Relaxed structures: P63/mmc C(0001) on C2/c SrGa4O7(110)

17 cells of C(0001) on 2 of SrGa4O7(110), with [7-5-20] along [1-12]; the film is strained by +2.3% and −0.2% in the plane and +0.3% along its normal. The learned potential PET-MAD placed the film on the substrate, for up to three pairs of terminations. DFT then relaxed up to 6 Å on each side of the interface, with the rest of the substrate held and the rest of the film rigid, and the same atoms of each slab alone.

The strained slab of P63/mmc C(0001) alone (C136), relaxed in r2SCAN+rVV10:
136
Lattice="3.883 7.9492 0 -7.5277 7.9492 0 0 0 24" pbc="T T F"
C -0.634 1.559 6.997
C -0.4 2.963 6.996
C -2.858 3.43 6.998
C 0.953 3.428 6.995
C -1.504 3.896 6.997
C -3.961 4.363 6.998
C 1.181 4.833 6.997
C -1.275 5.302 6.996
C 2.535 5.298 6.996
C -3.73 5.768 6.998
C 0.079 5.766 6.996
C -2.377 6.236 6.996
C -4.833 6.701 6.996
C 2.768 6.702 6.996
C 0.31 7.171 6.998
C -2.147 7.641 6.996
C 1.665 7.635 6.997
C -4.603 8.107 6.994
C -0.793 8.104 6.997
C -7.06 8.574 6.998
C -3.25 8.573 6.995
C -5.707 9.039 6.997
C 1.896 9.04 6.996
C -0.562 9.509 6.996
C -3.016 9.976 6.999
C 0.793 9.974 6.993
C -5.472 10.443 6.997
C -1.663 10.443 6.997
C -4.118 10.909 6.997
C -1.432 11.848 6.996
C -3.89 12.315 6.995
C -2.536 12.78 6.995
C -2.304 14.185 6.997
C -3.408 15.118 6.996
C 0.819 2.102 10.363
C -1.632 2.571 10.366
C -0.28 3.039 10.365
C -2.737 3.502 10.364
C -0.047 4.444 10.367
C -2.509 4.907 10.366
C 1.306 4.908 10.364
C -4.963 5.376 10.365
C -1.155 5.372 10.367
C -3.611 5.841 10.363
C 1.534 6.313 10.364
C -0.924 6.779 10.367
C 2.888 6.775 10.364
C -3.376 7.245 10.364
C 0.43 7.244 10.364
C -5.833 7.717 10.363
C -2.025 7.714 10.363
C -4.479 8.179 10.367
C 3.118 8.18 10.366
C -6.94 8.646 10.366
C 0.664 8.648 10.369
C -1.791 9.119 10.363
C 2.016 9.115 10.365
C -4.249 9.585 10.366
C -0.438 9.583 10.364
C -2.896 10.049 10.365
C -5.355 10.516 10.367
C -0.209 10.989 10.365
C -2.666 11.455 10.365
C -5.121 11.921 10.364
C -1.314 11.921 10.364
C -3.769 12.388 10.367
C -3.534 13.793 10.366
C -2.182 14.261 10.366
C -0.558 1.583 13.745
C -0.323 2.988 13.745
C -2.779 3.456 13.745
C 1.027 3.453 13.745
C -1.43 3.921 13.745
C -3.886 4.389 13.745
C 1.262 4.859 13.745
C -1.194 5.326 13.745
C -3.651 5.794 13.745
C 0.155 5.791 13.745
C -2.301 6.259 13.745
C -4.758 6.727 13.745
C 2.847 6.729 13.745
C 0.391 7.197 13.745
C -2.066 7.664 13.745
C 1.74 7.662 13.745
C -4.522 8.132 13.745
C -0.716 8.129 13.745
C -6.979 8.6 13.745
C -3.173 8.597 13.745
C -5.629 9.065 13.745
C 1.976 9.067 13.745
C -0.481 9.535 13.745
C -2.937 10.002 13.745
C 0.868 10 13.745
C -5.394 10.47 13.745
C -1.588 10.467 13.745
C -4.044 10.935 13.745
C -1.352 11.873 13.745
C -3.809 12.34 13.745
C -2.46 12.805 13.745
C -4.916 13.273 13.745
C -2.224 14.211 13.745
C -3.331 15.143 13.745
C 0.75 2.076 17.261
C -1.706 2.544 17.261
C -0.357 3.009 17.261
C -2.813 3.477 17.261
C -0.121 4.414 17.261
C -2.578 4.882 17.261
C 1.228 4.879 17.261
C -5.034 5.349 17.261
C -1.228 5.347 17.261
C -3.685 5.814 17.261
C 1.464 6.285 17.261
C 2.813 6.75 17.261
C -0.993 6.752 17.261
C -3.45 7.22 17.261
C 0.356 7.217 17.261
C -5.906 7.687 17.261
C -2.1 7.685 17.261
C -4.557 8.152 17.261
C 3.048 8.155 17.261
C -7.013 8.62 17.261
C 0.592 8.623 17.261
C -1.865 9.09 17.261
C 1.941 9.088 17.261
C -4.321 9.558 17.261
C -0.515 9.555 17.261
C -2.972 10.023 17.261
C -5.428 10.49 17.261
C -0.28 10.96 17.261
C -2.736 11.428 17.261
C -5.193 11.896 17.261
C -1.387 11.893 17.261
C -3.843 12.361 17.261
C -3.608 13.766 17.261
C -2.258 14.231 17.261
